Relaxed surfaces of CrTa3Se6 (P6322)

Miller indices refer to the conventional cell with roughly a = 6.0 Å, c = 13.0 Å. A slab's termination, or an adsorbate's site, needn't be the most stable one. Unless it was free, the lattice is the bulk crystal's, which may come from another functional.

A (0001) slab (4 Cr, 24 Se and 12 Ta atoms, net moment 13.6 μB), relaxed in r2SCAN:
40
Lattice="6.0057 0 0 0.0006 10.4025 0 0 0 27.848" pbc="T T F"
Cr 5.98 6.937 7.675
Se 1.999 0.02 9.042
Se 2.004 3.451 9.042
Se 2.071 6.931 9.031
Se 5.006 1.734 9.068
Se 4.978 5.127 9.063
Se 4.977 8.745 9.062
Ta 0.038 0.026 10.727
Ta 2.992 1.736 10.722
Ta 0.042 3.437 10.718
Ta 2.969 5.177 10.723
Ta 0.014 6.936 10.714
Ta 2.962 8.694 10.71
Se 5.022 8.673 12.348
Se 1.997 0.033 12.406
Se 4.991 1.715 12.389
Se 2.038 3.462 12.409
Se 4.993 5.212 12.351
Se 1.99 6.912 12.372
Cr 5.995 3.468 13.928
Cr 3.015 8.669 13.919
Se 1.006 5.234 15.441
Se 0.966 8.663 15.438
Se 4.016 0.01 15.496
Se 1.014 1.711 15.476
Se 3.988 3.472 15.499
Se 4.019 6.917 15.458
Ta 2.99 1.735 17.134
Ta 0.042 3.493 17.137
Ta 2.966 5.227 17.12
Ta 0.012 6.937 17.125
Ta 2.962 8.638 17.129
Ta 0.035 10.378 17.125
Se 0.933 1.729 18.816
Se 4.033 3.544 18.785
Se 1.005 5.221 18.805
Se 4.003 6.935 18.78
Se 0.999 8.652 18.805
Se 4.032 10.328 18.784
Cr 3.03 1.735 20.172

A (11-21) slab (8 Cr, 48 Se and 24 Ta atoms, net moment 26.5 μB), relaxed in r2SCAN with the first 33 atoms held:
80
Lattice="10.4019 0 0 5.201 13.2917 0 0 0 25.8722" pbc="T T F"
Ta 5.201 5.628 11.107
Ta 8.668 5.637 11.109
Ta 12.136 5.619 11.104
Se 6.933 10.533 11.24
Se 10.383 10.541 11.206
Se 13.89 10.54 11.208
Se 3.469 3.784 11.683
Se 6.914 3.777 11.715
Se 10.421 3.776 11.718
Cr 12.135 8.781 11.838
Se 1.713 0.494 11.961
Se 5.22 0.495 11.958
Se 8.67 0.487 11.993
Se 6.933 7.03 12.436
Se 3.488 7.023 12.468
Se 10.383 7.022 12.47
Ta 5.201 11.935 12.57
Ta 8.668 11.926 12.567
Ta 12.136 11.944 12.572
Cr 3.467 1.796 13.301
Ta 6.935 4.94 14.03
Ta 10.402 4.95 14.032
Ta 3.467 4.959 14.034
Se 5.182 9.863 14.131
Se 8.689 9.862 14.133
Se 12.134 9.854 14.166
Se 1.713 3.098 14.641
Se 5.22 3.098 14.643
Se 8.67 3.106 14.608
Cr 6.935 8.103 14.763
Se 5.22 13.108 14.884
Se 8.67 13.1 14.918
Se 12.115 13.108 14.886
Se 5.222 5.152 6.761
Se 1.883 4.366 7.207
Se 8.652 11.242 8.225
Se 5.308 11.274 8.198
Se 12.115 11.326 8.245
Ta 3.577 5.937 8.582
Ta 6.55 5.954 8.625
Se 8.635 4.3 8.75
Ta 10.879 5.763 8.706
Se 3.481 1.066 8.804
Se 10.35 1.135 8.923
Cr 7.037 9.471 8.921
Se 7.01 1.153 8.974
Se 8.681 7.464 9.12
Se 12.222 7.751 9.293
Cr 2.499 3.327 9.389
Se 5.14 7.803 9.531
Ta 6.965 12.594 9.638
Ta 13.855 12.584 9.633
Ta 10.44 12.585 9.666
Cr 8.66 2.39 10.35
Se 12.146 6.349 15.319
Se 5.159 6.351 15.404
Se 8.704 6.351 15.411
Ta 6.928 11.226 15.522
Ta 10.403 11.268 15.514
Ta 13.862 11.257 15.499
Cr 8.675 1.209 16.274
Ta 5.202 4.296 16.944
Ta 1.774 4.303 16.966
Ta 8.641 4.31 16.984
Se 6.905 8.959 17.172
Se 10.255 9.055 17.258
Se 13.872 9.325 17.416
Se 7 2.444 17.632
Se 10.331 2.507 17.684
Se 3.498 2.577 17.689
Cr 12.193 7.392 17.658
Ta 11.825 10.893 17.838
Se 13.93 12.556 17.884
Se 10.143 12.729 17.937
Ta 8.418 10.821 18.023
Ta 5.574 10.896 17.969
Se 6.904 5.552 18.377
Se 10.502 5.61 18.418
Se 3.418 5.687 18.39
Se 6.98 11.801 19.794

A (11-24) slab (10 Cr, 60 Se and 30 Ta atoms, net moment 38.8 μB), relaxed in r2SCAN:
100
Lattice="10.4019 0 0 0 17.6618 0 0 0 24.5382" pbc="T T F"
Se 0.013 12.119 6.534
Se 8.693 4.947 7.02
Se 5.224 4.937 7.066
Se 3.461 0.927 7.426
Se 0.012 1.022 7.427
Se 6.931 1.148 7.365
Se 1.771 4.953 7.408
Se 3.573 13.238 7.425
Cr 6.97 6.635 7.748
Se 7.06 13.361 7.938
Ta 1.888 11.435 8.038
Cr 3.475 15.796 8.014
Ta 8.748 2.806 8.134
Se 5.223 8.948 8.067
Se 8.676 8.867 8.094
Se 1.772 8.972 8.065
Ta 8.579 11.377 8.052
Ta 5.288 11.463 8.123
Ta 5.082 2.787 8.154
Ta 1.769 2.716 8.274
Se 8.663 16.483 9.626
Se 1.682 16.413 9.716
Se 5.264 16.446 9.694
Se 6.924 3.397 9.826
Ta 6.93 0.741 10.021
Se 10.349 3.302 10.031
Cr 1.749 5.134 9.97
Ta 0.034 9.498 10.011
Ta 3.464 9.538 9.989
Ta 6.945 9.484 10.029
Cr 8.557 13.915 10.008
Ta 3.464 0.648 10.137
Ta 0.013 0.692 10.118
Se 3.534 3.274 10.07
Se 10.37 6.938 10.325
Se 3.492 6.963 10.313
Se 6.931 6.896 10.388
Se 5.275 11.437 10.547
Se 8.704 11.375 10.54
Se 1.663 11.503 10.473
Se 3.463 14.385 11.885
Se 6.896 14.396 11.912
Se 10.399 14.366 11.886
Se 1.732 1.147 11.996
Se 5.213 1.156 11.965
Se 8.662 1.163 11.952
Ta 1.722 7.494 12.209
Ta 5.195 7.458 12.226
Ta 8.663 7.454 12.245
Cr 6.936 3.035 12.269
Cr 3.448 11.865 12.269
Ta 1.722 16.237 12.329
Ta 5.195 16.273 12.312
Ta 8.663 16.277 12.293
Se 1.732 4.922 12.542
Se 5.213 4.913 12.573
Se 8.662 4.906 12.586
Se 6.896 9.335 12.626
Se 3.463 9.346 12.654
Se 10.399 9.365 12.652
Se 5.275 12.294 13.991
Se 8.704 12.356 13.998
Se 1.663 12.228 14.065
Se 6.931 16.835 14.15
Se 3.492 16.768 14.226
Se 10.37 16.793 14.213
Ta 0.013 5.377 14.421
Ta 3.464 5.421 14.402
Se 3.534 2.795 14.468
Se 10.349 2.767 14.507
Ta 6.93 5.328 14.517
Cr 8.557 9.815 14.53
Ta 0.034 14.233 14.527
Ta 3.464 14.193 14.549
Ta 6.945 14.247 14.509
Cr 1.749 0.935 14.568
Se 6.924 2.672 14.712
Se 1.682 7.318 14.822
Se 5.264 7.284 14.845
Se 8.663 7.248 14.913
Ta 1.769 3.353 16.265
Ta 5.082 3.282 16.384
Ta 8.748 3.263 16.404
Ta 5.288 12.268 16.415
Se 8.676 14.864 16.444
Cr 3.475 7.935 16.525
Ta 1.888 12.296 16.501
Ta 8.579 12.354 16.486
Se 1.772 14.759 16.473
Se 5.223 14.783 16.471
Se 7.06 10.37 16.601
Cr 6.97 17.096 16.79
Se 1.771 1.117 17.13
Se 0.012 5.047 17.111
Se 3.461 5.142 17.112
Se 3.573 10.493 17.113
Se 6.931 4.921 17.174
Se 5.224 1.132 17.472
Se 8.693 1.122 17.518
Se 0.013 11.612 18.004

A (10-11) slab (6 Cr, 36 Se and 18 Ta atoms, net moment 23.2 μB), relaxed in r2SCAN with the first 26 atoms held:
60
Lattice="6.0057 0 0 3.0031 13.9537 0 0 0 29.7797" pbc="T T F"
Se 7.997 12.261 11.911
Ta 6.005 3.431 12.079
Se 4.992 8.523 12.276
Se 4.014 4.976 12.677
Ta 3.002 10.076 12.88
Se 1.011 1.223 13.082
Se 4.992 11.629 13.483
Ta 3.002 2.767 13.68
Se 1.991 7.892 13.848
Se 0.978 4.321 14.306
Ta 6.005 9.421 14.485
Se 4.016 0.591 14.654
Cr 3.002 5.78 14.89
Se 8.03 10.976 15.108
Ta 6.005 2.13 15.293
Se 5.027 7.237 15.478
Cr 6.005 12.434 15.695
Se 4.016 3.669 15.931
Ta 3.002 8.792 16.101
Se 3.98 13.892 16.279
Se 4.994 10.322 16.737
Ta 3.002 1.493 16.905
Se 1.988 6.584 17.103
Se 1.01 3.037 17.503
Ta 6.005 8.137 17.706
Se 7.016 13.238 17.908
Se 8.081 10.247 7.29
Se 3.95 3.038 8.039
Ta 6.592 11.751 8.397
Se 8.167 13.67 8.564
Se 4.985 9.787 8.931
Ta 5.52 4.434 9.18
Se 4.012 6.403 9.23
Ta 2.958 11.304 9.669
Se 1.11 2.501 9.764
Cr 5.982 7.68 10.073
Se 5.033 12.88 10.181
Ta 3.131 4.031 10.453
Se 2.045 9.108 10.679
Cr 6.011 0.417 10.84
Se 7.096 5.601 10.997
Ta 6.043 10.702 11.251
Se 3.984 1.85 11.486
Se 7.962 9.736 18.246
Ta 5.982 0.86 18.53
Se 4.888 5.968 18.752
Se 3.983 2.462 19.099
Ta 2.879 7.568 19.336
Se 4.042 12.657 19.646
Cr 6.08 3.926 19.716
Se 4.945 9.132 19.974
Ta 3.1 0.282 20.121
Ta 6.417 7.098 20.52
Cr 2.856 10.563 20.52
Se 2 5.222 20.652
Se 1.059 1.817 20.817
Se 6.953 11.87 21.418
Ta 8.448 13.841 21.429
Se 2.109 8.508 21.747
Se 3.92 1.362 22.522

A (0001) slab (2 Cr, 12 Se and 6 Ta atoms, net moment 7.1 μB), relaxed in r2SCAN with the first 10 atoms held:
20
Lattice="6.006 0 0 -3.003 5.201 0 0 0 26.277" pbc="T T F"
Ta 0 0 10.687
Ta 3.003 1.734 10.697
Ta 0 3.467 10.678
Se 1.989 0.019 12.353
Se 4.995 1.713 12.353
Se 2.025 3.469 12.353
Cr 0 3.467 13.924
Se 4.017 0.019 15.495
Se 1.011 1.713 15.495
Se 3.981 3.469 15.495
Cr 3.003 1.734 7.619
Se -0.938 1.732 9.01
Se 1.972 3.523 9.01
Se -1.034 5.148 9.01
Ta 0 0 17.162
Ta 3.003 1.734 17.16
Ta 0 3.468 17.171
Se 4.004 0.001 18.816
Se 1.002 1.733 18.815
Se 4.003 3.467 18.816

A (11-23) slab (10 Cr, 60 Se and 30 Ta atoms, net moment 37.9 μB), relaxed in r2SCAN with the first 39 atoms held:
100
Lattice="10.4019 0 0 5.201 15.7738 0 0 0 27.4142" pbc="T T F"
Ta 5.201 8.913 11.858
Ta 8.668 8.906 11.853
Ta 12.136 8.921 11.864
Se 13.871 10.839 12.007
Se 6.914 10.858 11.98
Se 10.421 10.86 11.978
Se 1.732 2.693 12.38
Se 5.182 2.673 12.409
Se 8.689 2.674 12.407
Cr 6.935 4.541 12.475
Se 5.182 6.41 12.54
Se 8.689 6.408 12.542
Se 12.134 6.389 12.569
Se 8.67 14.017 12.942
Se 5.22 13.996 12.971
Se 12.115 13.998 12.969
Ta 1.734 0.161 13.085
Ta 5.201 0.169 13.091
Ta 8.668 0.177 13.096
Cr 8.668 11.571 13.707
Ta 3.467 7.19 14.318
Ta 6.935 7.206 14.329
Ta 10.402 7.198 14.323
Se 5.22 9.145 14.443
Se 12.115 9.143 14.445
Se 8.67 9.124 14.472
Se 6.933 0.978 14.845
Se 3.488 0.959 14.872
Se 10.383 0.957 14.874
Cr 1.734 2.826 14.94
Se 3.488 4.693 15.007
Se 6.933 4.674 15.034
Se 10.383 4.695 15.005
Se 6.914 12.283 15.434
Se 10.421 12.281 15.436
Se 13.871 12.302 15.407
Ta 5.201 14.228 15.556
Ta 8.668 14.235 15.561
Ta 12.136 14.22 15.55
Se 8.637 5.732 7.037
Se 5.203 5.719 7.058
Se 12.147 5.8 7.419
Cr 6.921 7.574 7.566
Se 8.562 9.615 7.597
Se 5.258 9.708 7.606
Se 3.457 1.797 7.925
Se 10.396 1.892 7.909
Se 6.926 1.99 7.881
Se 12.076 11.237 8.049
Ta 5.091 3.739 8.405
Ta 8.73 3.754 8.39
Ta 1.753 3.675 8.532
Cr 8.664 15.034 8.898
Se 8.633 12.533 9.233
Ta 3.592 10.531 9.428
Ta 6.924 10.523 9.393
Ta 10.144 10.529 9.44
Se 5.082 12.549 9.352
Cr 12.135 6.249 9.941
Se 6.913 4.57 9.999
Se 3.484 8.08 10.051
Se 10.38 8.083 10.05
Se 3.535 4.465 10.222
Se 10.331 4.488 10.195
Se 6.928 8.053 10.162
Se 8.648 0.003 10.428
Se 6.863 15.741 10.494
Se 10.484 15.764 10.483
Ta 10.397 1.927 10.628
Ta 6.932 1.974 10.573
Ta 3.465 1.894 10.652
Cr 13.936 13.276 11.197
Cr 3.367 9.904 16.252
Ta 5.178 5.51 16.792
Ta 8.7 5.549 16.782
Ta 12.129 5.493 16.873
Se 3.475 7.462 16.938
Se 6.884 7.461 16.911
Se 10.45 7.498 16.893
Se 5.111 2.973 17.423
Se 8.765 3.018 17.435
Se 6.961 15.037 17.402
Se 13.898 15.056 17.422
Se 1.729 2.704 17.487
Se 10.381 15.023 17.46
Cr 6.945 1.133 17.597
Ta 10.475 12.551 17.831
Ta 7.125 12.616 17.85
Ta 13.737 12.605 17.86
Se 12.228 10.664 18.255
Cr 8.665 8.311 18.539
Ta 3.254 4.172 18.847
Se 8.76 10.899 18.752
Ta 10.635 4.19 18.856
Ta 6.919 3.838 18.998
Se 5.231 12.134 19.413
Se 5.216 5.706 19.506
Se 8.656 5.762 19.492
Se 12.151 6.053 19.599
Se 6.934 1.775 20.218

A (11-22) slab (8 Cr, 48 Se and 24 Ta atoms, net moment 28.1 μB), relaxed in r2SCAN with the first 28 atoms held:
80
Lattice="10.4019 0 0 0 14.2732 0 0 0 28.0688" pbc="T T F"
Se 1.732 8.119 12.446
Se 5.182 8.134 12.414
Se 8.689 8.133 12.416
Cr 6.935 6.282 12.672
Cr 8.668 13.419 12.672
Se 1.732 4.445 12.898
Se 5.182 4.43 12.931
Se 8.689 4.431 12.928
Se 8.67 11.141 13.848
Se 1.713 11.155 13.818
Se 5.22 11.156 13.816
Ta 1.734 2.074 14.03
Ta 5.201 2.082 14.034
Ta 8.668 2.091 14.038
Ta 0 9.219 14.035
Ta 3.467 9.21 14.03
Ta 6.935 9.227 14.038
Se 3.469 0.159 14.221
Se 0.019 0.144 14.253
Se 6.914 0.145 14.251
Se 3.488 6.869 15.14
Se 10.383 6.87 15.138
Se 6.933 6.855 15.17
Cr 1.734 5.019 15.396
Cr 3.467 12.155 15.396
Se 6.933 3.182 15.623
Se 3.488 3.168 15.653
Se 10.383 3.167 15.655
Se 1.723 6.657 7.486
Se 6.898 6.38 8.208
Se 10.331 2.922 8.642
Se 6.938 2.487 8.681
Se 3.483 2.825 8.681
Ta 1.701 4.737 8.928
Ta 5.514 4.506 9.087
Ta 8.314 4.546 9.124
Se 3.385 9.421 9.637
Se 0.041 9.466 9.642
Cr 1.724 7.587 9.908
Se 6.884 11.028 9.883
Cr 3.444 0.484 10.016
Se 3.6 5.785 10.339
Se 10.253 5.827 10.348
Se 3.458 12.402 10.921
Se 10.268 12.423 11.001
Ta 3.487 3.339 11.343
Ta 6.919 3.335 11.287
Ta 10.37 3.368 11.321
Ta 1.722 10.475 11.319
Ta 8.75 10.442 11.381
Ta 5.018 10.451 11.398
Se 1.659 1.437 11.504
Se 5.251 1.381 11.537
Se 8.663 1.401 11.473
Se 0.05 9.919 16.532
Se 3.462 9.9 16.596
Se 6.86 9.863 16.565
Ta 6.923 0.826 16.75
Ta 10.219 0.85 16.671
Ta 3.549 0.859 16.688
Ta 5.169 7.933 16.748
Ta 8.688 7.962 16.726
Ta 1.718 7.966 16.782
Se 5.067 13.151 17.067
Se 8.659 13.172 17.147
Se 5.053 5.474 17.721
Se 8.801 5.516 17.729
Cr 8.645 10.817 18.053
Se 1.683 0.273 18.186
Cr 6.925 3.714 18.161
Se 5.242 1.835 18.427
Se 8.586 1.879 18.432
Ta 3.113 6.754 18.945
Ta 0.313 6.795 18.982
Ta 6.902 6.563 19.141
Se 5.13 8.379 19.427
Se 8.684 8.476 19.388
Se 1.737 8.814 19.387
Se 1.697 4.921 19.861
Se 6.924 4.644 20.583

A (11-20) slab (8 Cr, 48 Se and 24 Ta atoms, net moment 27.3 μB), relaxed in r2SCAN with the first 34 atoms held:
80
Lattice="10.4019 0 0 0 12.948 0 0 0 26.9144" pbc="T T F"
Se 1.713 1.666 11.434
Se 5.22 1.666 11.431
Se 5.182 11.282 11.431
Se 8.689 11.282 11.434
Se 8.67 1.666 11.467
Se 1.732 11.282 11.467
Ta 0 0 12.445
Ta 6.935 0.01 12.445
Cr 3.467 3.237 12.445
Ta 0 6.474 12.445
Ta 3.467 6.484 12.445
Ta 6.935 6.465 12.445
Cr 6.935 9.711 12.445
Ta 3.467 12.939 12.445
Se 8.67 4.808 13.423
Se 1.732 8.14 13.423
Se 1.713 4.808 13.456
Se 5.22 4.808 13.458
Se 5.182 8.14 13.458
Se 8.689 8.14 13.456
Se 0.019 1.666 14.434
Se 6.914 1.666 14.437
Se 3.488 11.282 14.437
Se 10.383 11.282 14.434
Se 3.469 1.666 14.47
Se 6.933 11.282 14.47
Ta 1.734 0.01 15.448
Ta 5.201 0 15.448
Cr 8.668 3.237 15.448
Ta 1.734 6.465 15.448
Ta 5.201 6.474 15.448
Ta 8.668 6.484 15.448
Cr 1.734 9.711 15.448
Ta 8.668 12.939 15.448
Se 0.124 6.388 7.535
Se 6.839 6.279 7.553
Se 3.503 1.529 8.341
Se 10.322 1.602 8.307
Se 0.07 11.339 8.314
Se 3.391 11.275 8.344
Se 6.896 11.412 8.344
Se 6.994 1.688 8.356
Ta 1.759 0 9.407
Ta 5.202 0.003 9.444
Cr 8.676 3.163 9.441
Cr 1.733 9.772 9.437
Ta 8.629 12.946 9.412
Ta 8.695 6.41 9.465
Ta 1.45 6.441 9.594
Ta 5.495 6.412 9.593
Se 3.457 8.038 10.176
Se 3.475 4.83 10.28
Se 7.009 8.208 10.393
Se 10.304 8.211 10.501
Se 6.982 4.682 10.561
Se 10.378 4.685 10.553
Se 3.414 4.761 16.442
Se 6.897 4.762 16.413
Se 6.9 8.173 16.374
Se 0.058 4.807 16.519
Se 10.378 8.141 16.509
Se 3.513 8.163 16.522
Se 5.218 1.901 17.417
Se 8.697 1.685 17.517
Se 1.871 11.153 17.553
Se 8.775 11.418 17.658
Ta 6.615 12.824 17.837
Ta 0.482 0.261 17.863
Ta 3.548 0.069 18.044
Ta 3.719 6.38 18.323
Ta 6.9 6.456 18.281
Ta 9.972 6.425 18.44
Cr 6.906 9.796 18.408
Cr 3.61 3.415 18.712
Se 5.132 11.433 19.327
Se 1.952 1.612 19.39
Se 8.633 4.723 19.479
Se 8.315 8.121 19.61
Se 1.698 6.757 19.727
Se 5.221 5.191 19.855

A (10-14) slab (8 Cr, 48 Se and 24 Ta atoms, net moment 27.9 μB), relaxed in r2SCAN:
80
Lattice="6.0057 0 0 0.0012 24.505 0 0 0 25.9937" pbc="T T F"
Se 3.61 0.586 7.176
Se 1.001 22.77 7.226
Se 5.026 10.838 7.467
Se 4.838 15.19 7.872
Ta 5.857 0.326 8.092
Cr 2.989 6.927 8.121
Se 0.513 2.665 8.152
Se 4.032 21.103 8.161
Se 1.96 9.206 8.373
Ta 5.707 13.05 8.457
Ta 3.027 23.307 8.796
Se 2.046 13.557 8.997
Se 1.025 19.663 9.124
Ta 3.161 11.292 9.212
Se 5.104 7.603 9.299
Ta 0.025 22.026 9.617
Cr 3.118 15.808 9.665
Ta 5.949 9.985 9.881
Se 4.02 18.186 10.101
Se 2.028 6.016 10.239
Se 1.068 24.345 10.265
Ta 3.013 20.569 10.521
Cr 0.052 2.219 10.56
Se 4.954 12.378 10.657
Ta 3.038 8.422 10.75
Se 5.036 4.547 11.057
Se 1.042 16.69 11.053
Se 4.091 22.976 11.055
Se 1.997 10.704 11.379
Ta 0.051 19.074 11.461
Ta 0.034 6.877 11.641
Se 0.995 21.418 11.942
Se 2.099 3.051 11.97
Se 4.047 15.245 12.118
Se 5.027 9.199 12.209
Ta 3.067 5.374 12.545
Ta 3.045 17.612 12.491
Cr 0.026 11.512 12.739
Se 5.04 1.551 12.866
Se 4.06 19.949 12.876
Se 2.037 7.723 13.069
Se 1.057 13.83 13.06
Cr 3.029 22.268 13.198
Ta 0.064 3.9 13.39
Ta 0.042 16.167 13.446
Se 2.024 0.075 13.727
Se 1.044 18.535 13.819
Se 5.102 6.223 13.964
Se 3.998 12.362 13.994
Ta 3.037 2.397 14.294
Ta 3.054 14.705 14.475
Se 5.001 23.075 14.557
Se 2.034 4.728 14.878
Se 1.088 10.803 14.881
Se 4.044 17.089 14.884
Ta 0.035 0.853 15.185
Se 1.951 21.401 15.28
Cr 3.055 7.055 15.375
Ta 0.009 13.21 15.416
Se 5.031 3.258 15.696
Se 4.07 9.434 15.67
Se 1.017 15.593 15.836
Ta 2.947 23.794 16.055
Ta 3.028 11.752 16.32
Cr 0.115 17.971 16.271
Se 2.1 1.672 16.636
Ta 0.159 22.488 16.725
Se 4.027 14.116 16.813
Se 5.049 20.222 16.939
Ta 0.023 10.472 17.14
Ta 2.705 20.731 17.48
Se 4.962 0.07 17.563
Cr 5.991 2.348 17.815
Se 3.517 6.608 17.783
Ta 2.856 8.947 17.843
Se 1.029 12.675 17.776
Se 1.835 18.591 18.063
Se 2.023 22.943 18.47
Se 4.003 11.007 18.711
Se 0.607 8.684 18.755

A (10-10) slab (4 Cr, 24 Se and 12 Ta atoms, net moment 14.4 μB), relaxed in r2SCAN:
40
Lattice="6.0057 0 0 0 12.948 0 0 0 25.3406" pbc="T T F"
Se 5.168 1.823 7.321
Se 5.061 11.19 7.309
Ta 3.531 12.938 7.885
Se 3.958 4.757 8.88
Se 3.862 8.209 9.004
Se 1.945 11.277 9.045
Se 1.987 1.705 9.131
Ta 5.954 0.019 9.186
Cr 5.891 3.255 9.228
Ta 5.551 6.484 9.658
Se 1.073 4.774 10.89
Ta 3.07 6.49 10.921
Se 0.998 8.181 10.896
Cr 3.081 9.713 10.866
Ta 3.051 12.922 10.866
Se 5.02 1.634 11.037
Se 5.094 11.267 10.966
Se 2.026 1.642 12.595
Ta 5.947 6.444 12.605
Se 3.96 4.786 12.682
Se 3.978 8.116 12.746
Se 2.045 11.26 12.659
Ta 0.058 12.918 12.735
Se 0.984 8.108 14.304
Ta 2.934 0.016 14.42
Se 5.007 1.707 14.444
Se 0.911 4.793 14.374
Cr 2.923 3.239 14.475
Ta 2.953 6.448 14.474
Se 4.931 11.248 14.451
Ta 0.453 0.01 15.682
Cr 0.113 9.729 16.113
Ta 0.051 6.493 16.155
Se 4.017 8.179 16.209
Se 2.143 1.735 16.336
Se 4.059 4.803 16.296
Se 2.047 11.231 16.461
Ta 2.474 6.464 17.456
Se 0.944 4.716 18.031
Se 0.837 8.297 18.02

A (10-12) slab (6 Cr, 36 Se and 18 Ta atoms, net moment 22.3 μB), relaxed in r2SCAN with the first 22 atoms held:
60
Lattice="6.0057 0 0 0.0006 16.6091 0 0 0 27.0762" pbc="T T F"
Ta 0 7.93 11.517
Ta 3.003 16.219 11.505
Se 4.992 5.526 11.834
Se 4.017 13.854 11.804
Cr 3.003 11.532 12.187
Se 0.978 0.915 12.555
Se 1.991 9.208 12.57
Ta 3.002 6.836 12.862
Ta 0 15.141 12.862
Se 1.991 4.465 13.155
Se 0.978 12.757 13.169
Cr 3.002 2.141 13.538
Se 4.992 8.147 13.891
Se 4.017 16.428 13.92
Ta 6.005 5.743 14.208
Ta 3.003 14.063 14.22
Se 5.027 3.365 14.523
Se 4.014 11.658 14.538
Se 1.011 15.367 15.241
Se 2.024 7.05 15.256
Ta 3.002 4.672 15.571
Ta 0 12.962 15.559
Se 1.143 0.36 7.553
Se 5.486 12.014 7.615
Se 2.026 8.851 7.696
Ta 5.716 2.389 7.876
Se 3.925 4.081 7.872
Cr 5.949 14.43 8.237
Ta 3.212 1.726 8.887
Ta 0.317 10.146 8.891
Se 5.012 7.838 9.033
Se 4.02 15.94 9.091
Cr 5.853 5.36 9.377
Se 1.097 3.097 9.815
Se 2.168 11.507 9.889
Ta 2.94 9.007 10.138
Ta 0.023 0.671 10.162
Se 2.008 6.616 10.439
Se 1.037 14.884 10.494
Se 4.062 2.02 11.218
Se 5.022 10.318 11.15
Se 1.947 2.24 15.818
Se 1.033 10.607 15.795
Cr 0.017 8.278 16.279
Se 3.984 14.266 16.641
Se 4.998 5.939 16.668
Ta 6 3.541 16.906
Ta 3.054 11.881 16.903
Se 3.901 9.356 17.073
Se 4.913 1.103 17.208
Cr 0.135 15.47 17.681
Se 1.945 4.86 17.982
Ta 5.717 10.718 18.049
Se 0.993 13.052 18.04
Ta 2.793 2.482 18.157
Se 0.849 8.696 18.72
Se 2.054 0.087 19.122
Ta 0.287 1.815 19.157
Se 3.941 11.893 19.336
Se 4.771 3.732 19.539

A (20-21) slab (10 Cr, 60 Se and 30 Ta atoms, net moment 37.5 μB), relaxed in r2SCAN with the first 37 atoms held:
100
Lattice="6.0057 0 0 3.0031 26.4133 0 0 0 27.9183" pbc="T T F"
Ta 6.005 4.991 11.624
Se 8.03 23.073 11.721
Se 4.014 6.619 11.93
Ta 6.006 24.716 12.05
Se 7.019 16.388 12.126
Se 7.997 26.335 12.396
Se 1.991 9.7 12.549
Ta 3.003 18.018 12.472
Se 7.019 19.647 12.819
Ta 6.005 11.32 12.896
Se 1.011 3.003 13.014
Se 2.024 12.962 13.224
Ta 3.002 4.631 13.321
Se 4.992 22.728 13.438
Cr 6.005 14.503 13.535
Se 0.978 6.273 13.652
Ta 3.002 24.365 13.747
Se 3.98 16.043 13.843
Cr 3.002 7.814 13.96
Se 4.992 26.002 14.057
Ta 6.005 17.686 14.174
Se 5.027 9.354 14.271
Se 4.014 19.314 14.48
Ta 3.002 10.997 14.599
Se 4.016 2.669 14.675
Se 4.994 12.617 14.946
Ta 6.005 4.299 15.022
Se 7.997 22.394 15.099
Se 4.016 5.928 15.369
Ta 6.005 24.014 15.445
Se 7.016 15.698 15.564
Se 8.03 25.657 15.774
Ta 3.002 17.325 15.87
Se 1.988 9.009 15.988
Cr 3.002 0.784 16.085
Se 6.983 18.968 16.201
Ta 6.005 10.646 16.297
Se 4.29 14.413 6.96
Se 5.216 10.738 7.335
Se 3.931 3.913 7.706
Se 8.064 23.665 8.129
Ta 3.618 12.448 8.202
Se 4.054 7.446 8.273
Se 6.9 17.097 8.398
Cr 2.835 15.593 8.523
Ta 5.515 5.471 8.589
Se 5.131 0.756 8.87
Cr 6.025 8.849 8.855
Ta 6.529 25.254 9.033
Se 2.062 10.401 9.069
Se 6.875 20.439 9.259
Se 1.102 3.669 9.518
Ta 2.545 18.575 9.508
Ta 5.904 11.863 9.608
Se 1.881 13.59 9.772
Ta 3.132 5.297 9.915
Se 4.943 23.426 9.905
Se 1.094 6.943 10.158
Ta 2.938 25.049 10.342
Se 4.088 16.701 10.437
Se 2.007 0.273 10.62
Ta 6.066 18.382 10.768
Cr 5.991 1.83 10.971
Se 4.979 9.94 10.988
Se 3.991 20.023 11.07
Ta 3.035 11.632 11.205
Se 3.975 3.336 11.327
Cr 6.047 21.549 11.367
Se 4.963 13.331 11.482
Se 0.961 2.328 16.386
Se 1.958 12.311 16.536
Cr 2.977 20.477 16.523
Ta 2.979 3.969 16.748
Se 5.003 22.031 16.856
Se 1.025 5.627 16.963
Ta 2.944 23.681 17.154
Se 4.054 15.373 17.326
Ta 6.103 17.011 17.585
Se 4.94 25.326 17.582
Se 4.907 8.694 17.73
Ta 2.887 10.377 17.999
Se 4.091 18.645 17.982
Se 4.078 1.975 18.213
Se 4.956 12.032 18.345
Ta 6.083 3.671 18.42
Ta 6.492 23.469 18.438
Cr 2.876 13.511 18.616
Se 8.13 21.567 18.607
Se 4.04 5.321 18.798
Ta 2.48 16.854 18.905
Cr 6.121 6.869 19.035
Ta 6.438 10.147 19.247
Se 6.965 14.917 19.253
Se 8.048 25.011 19.38
Ta 2.532 3.386 19.693
Se 2.009 8.302 19.716
Se 6.925 18.429 19.792
Se 0.98 1.601 19.989
Se 2.135 11.727 20.221
Se 0.871 5.076 20.588

A (0001) slab (4 Cr, 24 Se and 12 Ta atoms, net moment 13.8 μB), relaxed in RPBE:
40
Lattice="6.0685 0 0 0 10.5109 0 0 0 28.0961" pbc="T T F"
Cr 3.065 8.758 7.752
Se 4.076 0.084 9.115
Se 1.01 1.772 9.099
Se 4.041 3.503 9.122
Se 1.015 5.234 9.099
Se 4.079 6.923 9.113
Se 0.94 8.762 9.084
Ta 0.035 0.025 10.796
Ta 2.992 1.784 10.802
Ta 0.005 3.503 10.797
Ta 2.997 5.229 10.803
Ta 0.042 6.98 10.792
Ta 3.026 8.758 10.783
Se 4.032 7.004 12.438
Se 4.058 10.501 12.44
Se 0.975 1.758 12.502
Se 4.057 3.522 12.485
Se 1.015 5.223 12.499
Se 1.028 8.781 12.459
Cr 6.059 7.007 14.044
Cr 3.044 1.752 14.052
Se 2.006 3.525 15.637
Se 2.059 7.014 15.594
Se 5.046 8.777 15.611
Se 2.019 10.479 15.597
Se 5.071 1.748 15.658
Se 5.044 5.246 15.656
Ta 2.993 1.725 17.304
Ta 0.008 3.502 17.313
Ta 2.999 5.28 17.3
Ta 0.042 7.04 17.295
Ta 3.029 8.759 17.299
Ta 0.037 10.484 17.294
Se 5.024 1.667 18.983
Se 2.094 3.507 19.012
Se 5.027 5.339 18.981
Se 2.024 7.028 18.997
Se 5.061 8.759 18.974
Se 2.02 10.49 18.997
Cr 6.038 3.502 20.344
